Relaxed structures from a DFT study of CH3O adsorbed on Co(0001)

They can include metastable forms and reference structures, such as a clean host or a free molecule. Learned potentials proposed many of the starting structures, and made any amorphous part.

A slab (CCo64H3O, net moment 104.4 μB), relaxed in rev-vdW-DF2 with the first 32 atoms held:
69
Lattice="9.913 0 0 -4.9565 8.5849 0 0 0 22.5" pbc="T T F"
Co 0 1.431 6
Co 2.478 1.431 6
Co 4.957 1.431 6
Co 7.435 1.431 6
Co -1.239 3.577 6
Co 1.239 3.577 6
Co 3.717 3.577 6
Co 6.196 3.577 6
Co -2.478 5.723 6
Co 0 5.723 6
Co 2.478 5.723 6
Co 4.957 5.723 6
Co -3.717 7.87 6
Co -1.239 7.87 6
Co 1.239 7.87 6
Co 3.717 7.87 6
Co 1.239 0.715 8.001
Co 3.717 0.715 8.001
Co 6.196 0.715 8.001
Co 8.674 0.715 8.001
Co 0 2.862 8.001
Co 2.478 2.862 8.001
Co 4.957 2.862 8.001
Co 7.435 2.862 8.001
Co -1.239 5.008 8.001
Co 1.239 5.008 8.001
Co 3.717 5.008 8.001
Co 6.196 5.008 8.001
Co -2.478 7.154 8.001
Co 0 7.154 8.001
Co 2.478 7.154 8.001
Co 4.957 7.154 8.001
Co 0.009 1.43 10.03
Co 7.446 1.429 10.03
Co -1.229 3.575 10.035
Co 1.252 3.569 10.037
Co 6.201 3.568 10.035
Co -2.467 5.717 10.034
Co 0.007 5.715 10.035
Co 2.483 5.716 10.03
Co 4.969 5.717 10.03
Co -3.706 7.862 10.03
Co -1.228 7.87 10.035
Co 1.246 7.861 10.03
Co 3.727 7.864 10.039
Co 2.492 1.428 10.066
Co 4.963 1.427 10.067
Co 3.727 3.566 10.066
Co 1.21 0.692 11.965
Co 6.24 0.69 11.967
Co 8.681 0.712 11.977
Co 0.004 2.856 11.975
Co 7.445 2.855 11.974
Co -1.233 5.005 11.979
Co 1.246 5.007 11.975
Co 3.723 5.044 11.965
Co 6.2 5.006 11.973
Co 0.011 7.148 11.974
Co 2.485 7.15 11.977
Co 4.966 7.148 11.976
Co -2.475 7.151 11.973
Co 3.726 0.675 12.054
Co 2.453 2.876 12.055
Co 4.995 2.875 12.054
O 3.723 2.144 13.394
C 3.717 2.15 14.83
H 2.821 1.623 15.188
H 4.622 1.641 15.194
H 3.705 3.191 15.184

A slab (CCo64H3O, net moment 104.5 μB), relaxed in rev-vdW-DF2 with the first 32 atoms held:
69
Lattice="9.913 0 0 -4.9565 8.5849 0 0 0 22.5" pbc="T T F"
Co 0 1.431 6
Co 2.478 1.431 6
Co 4.957 1.431 6
Co 7.435 1.431 6
Co -1.239 3.577 6
Co 1.239 3.577 6
Co 3.717 3.577 6
Co 6.196 3.577 6
Co -2.478 5.723 6
Co 0 5.723 6
Co 2.478 5.723 6
Co 4.957 5.723 6
Co -3.717 7.87 6
Co -1.239 7.87 6
Co 1.239 7.87 6
Co 3.717 7.87 6
Co 1.239 0.715 8.001
Co 3.717 0.715 8.001
Co 6.196 0.715 8.001
Co 8.674 0.715 8.001
Co 0 2.862 8.001
Co 2.478 2.862 8.001
Co 4.957 2.862 8.001
Co 7.435 2.862 8.001
Co -1.239 5.008 8.001
Co 1.239 5.008 8.001
Co 3.717 5.008 8.001
Co 6.196 5.008 8.001
Co -2.478 7.154 8.001
Co 0 7.154 8.001
Co 2.478 7.154 8.001
Co 4.957 7.154 8.001
Co 0.015 1.42 10.049
Co 2.481 1.419 10.048
Co 4.967 1.427 10.033
Co 7.443 1.426 10.035
Co -1.231 3.57 10.033
Co 1.249 3.572 10.036
Co 3.727 3.571 10.031
Co 6.204 3.57 10.033
Co -2.47 5.725 10.047
Co 0.01 5.718 10.037
Co 2.488 5.718 10.036
Co 4.968 5.727 10.048
Co -1.237 7.861 10.047
Co 1.249 7.866 10.033
Co 3.734 7.863 10.049
Co -3.707 7.864 10.061
Co 3.761 0.731 11.967
Co 6.202 0.708 11.98
Co 8.643 0.733 11.97
Co 1.243 0.769 12.045
Co 0.006 2.864 11.976
Co 2.486 2.862 11.975
Co 4.958 2.861 11.978
Co 7.445 2.86 11.98
Co -1.227 5 11.976
Co 1.247 5.003 11.982
Co 3.722 5.001 11.975
Co 6.204 4.962 11.967
Co -2.418 7.119 12.048
Co 0.013 7.147 11.976
Co 2.48 7.148 11.976
Co 4.912 7.124 12.045
O -3.709 7.865 13.354
C -3.704 7.862 14.792
H -3.707 6.821 15.147
H -2.8 8.377 15.147
H -4.602 8.385 15.153
